Relaxed surfaces of FeCo2N3 (Imm2)

Miller indices refer to the conventional cell with roughly a = 3.0 Å, b = 8.9 Å, c = 4.2 Å. A slab's termination, or an adsorbate's site, needn't be the most stable one. Unless it was free, the lattice is the bulk crystal's, which may come from another functional.

A (101) slab with H added as an adsorbate (6 Co, 3 Fe, 1 H and 9 N atoms, net moment 2 μB), relaxed in RPBE with the first 9 atoms held:
19
Lattice="5.2173 0 0 -2.5779 4.536 0 0 0 19.7495" pbc="T T F"
Co 2.616 1.49 5.976
Co 0.003 3.011 5.976
Fe 2.639 4.535 6.041
N 3.47 3.019 6.404
N 0.91 4.509 6.404
N 0.87 1.496 6.485
Fe 0.847 1.456 8.333
Co 3.463 3.047 8.286
Co 0.938 4.516 8.286
N 1.74 0 8.957
N 4.354 1.515 8.959
N 1.722 2.951 8.994
Co 1.661 0.102 10.812
Co 4.364 1.399 10.819
Fe 1.725 2.96 10.827
N 2.624 1.544 11.338
N 2.581 4.404 11.35
N -0.044 3.028 11.469
H -0.073 3.036 12.501

A (101) slab (6 Co, 3 Fe and 9 N atoms, net moment 2.2 μB), relaxed in RPBE with the first 9 atoms held:
18
Lattice="5.2173 0 0 -2.5779 4.536 0 0 0 19.7495" pbc="T T F"
Co 2.616 1.49 5.976
Co 0.003 3.011 5.976
Fe 2.639 4.535 6.041
N 3.47 3.019 6.404
N 0.91 4.509 6.404
N 0.87 1.496 6.485
Fe 0.847 1.456 8.333
Co 3.463 3.047 8.286
Co 0.938 4.516 8.286
N 1.744 0.001 8.955
N -0.86 1.518 8.955
N 1.716 2.946 8.986
Co 1.714 0.004 10.827
Co 4.375 1.479 10.827
Fe 1.724 2.97 10.842
N 0.02 3.014 11.348
N 2.59 4.436 11.337
N 2.614 1.517 11.35

A (101) slab with OH added as an adsorbate (6 Co, 3 Fe, 1 H, 9 N and 1 O atoms, net moment 1.4 μB), relaxed in RPBE with the first 9 atoms held:
20
Lattice="5.2173 0 0 -2.5779 4.536 0 0 0 19.7495" pbc="T T F"
N 2.604 1.505 5.933
N 0.022 3.008 5.933
N 2.586 4.444 5.947
Fe 1.726 2.967 6.434
Co 4.366 1.481 6.465
Co -0.869 4.528 6.465
N 1.714 2.945 8.286
N 4.344 1.521 8.35
N -0.824 4.529 8.35
Fe 0.848 1.457 8.928
Co 3.452 3.055 9.066
Co 0.943 4.505 9.081
N 0.892 1.504 10.76
N 3.415 3.079 10.928
N 0.956 4.475 10.945
Co 2.657 1.482 11.221
Co -0.036 2.993 11.215
Fe 0.01 0.068 11.468
O -2.387 4.515 13.296
H -0.31 0.675 13.757

A (101) slab with OH added as an adsorbate (6 Co, 3 Fe, 1 H, 9 N and 1 O atoms, net moment 1.5 μB), relaxed in RPBE with the first 9 atoms held:
20
Lattice="5.2173 0 0 -2.5779 4.536 0 0 0 19.7495" pbc="T T F"
N 2.604 1.505 5.933
N 0.022 3.008 5.933
N 2.586 4.444 5.947
Fe 1.726 2.967 6.434
Co 4.366 1.481 6.465
Co -0.869 4.528 6.465
N 1.714 2.945 8.286
N 4.344 1.521 8.35
N -0.824 4.529 8.35
Fe 0.842 1.464 8.857
Co 3.461 3.032 9.091
Co 0.95 4.507 9.125
N 0.84 1.521 10.658
N 3.412 2.874 10.955
N 1.011 4.526 11.001
Co -0.001 3.02 11.158
Fe -2.471 4.519 11.358
Co 2.493 1.408 11.483
O 1.194 0.511 12.958
H -1.04 4.303 13.482

A (101) slab with OH added as an adsorbate (6 Co, 3 Fe, 1 H, 9 N and 1 O atoms, net moment 1.4 μB), relaxed in RPBE with the first 9 atoms held:
20
Lattice="5.2173 0 0 -2.5779 4.536 0 0 0 19.7495" pbc="T T F"
N 2.604 1.505 5.933
N 0.022 3.008 5.933
N 2.586 4.444 5.947
Fe 1.726 2.967 6.434
Co 4.366 1.481 6.465
Co -0.869 4.528 6.465
N 1.714 2.945 8.286
N 4.344 1.521 8.35
N -0.824 4.529 8.35
Fe 0.841 1.458 8.921
Co 3.451 3.04 9.002
Co 0.949 4.511 9.043
N 0.835 1.56 10.74
N 3.45 2.922 10.842
N 0.979 4.51 10.891
Fe -2.531 4.515 11.286
Co 2.587 1.479 11.419
Co 0.001 3.01 11.409
O 1.652 0.012 12.7
H 1.516 0.044 13.658

A (101) slab (6 Co, 3 Fe and 9 N atoms, net moment 2.2 μB), relaxed in RPBE with the first 9 atoms held:
18
Lattice="5.2173 0 0 -2.5779 4.536 0 0 0 19.7495" pbc="T T F"
N 2.604 1.505 5.933
N 0.022 3.008 5.933
N 2.586 4.444 5.947
Fe 1.726 2.967 6.434
Co 4.366 1.481 6.465
Co -0.869 4.528 6.465
N 1.714 2.945 8.286
N 4.344 1.521 8.35
N -0.824 4.529 8.35
Fe 0.85 1.461 8.913
Co 3.463 3.04 9.047
Co 0.932 4.512 9.048
N 0.872 1.499 10.758
N 3.454 3.018 10.924
N 0.918 4.494 10.927
Fe 0.009 0.014 11.259
Co 2.609 1.475 11.303
Co -0.007 2.997 11.303
